Relaxed structures from a DFT study of TiCl2 (R3m)

They can include metastable forms and reference structures, such as a clean host or a free molecule. Learned potentials proposed many of the starting structures, and made any amorphous part.

A crystal (2 Cl and 1 Ti atoms), relaxed in rev-vdW-DF2:
3
Lattice="-1.6263 2.8168 0 1.6263 2.8168 0 -1.6263 -0.9389 -6.2686" pbc="T T T"
Ti 0 1.878 -6.267
Cl -1.626 0.939 -4.685
Cl 0 1.878 -1.581
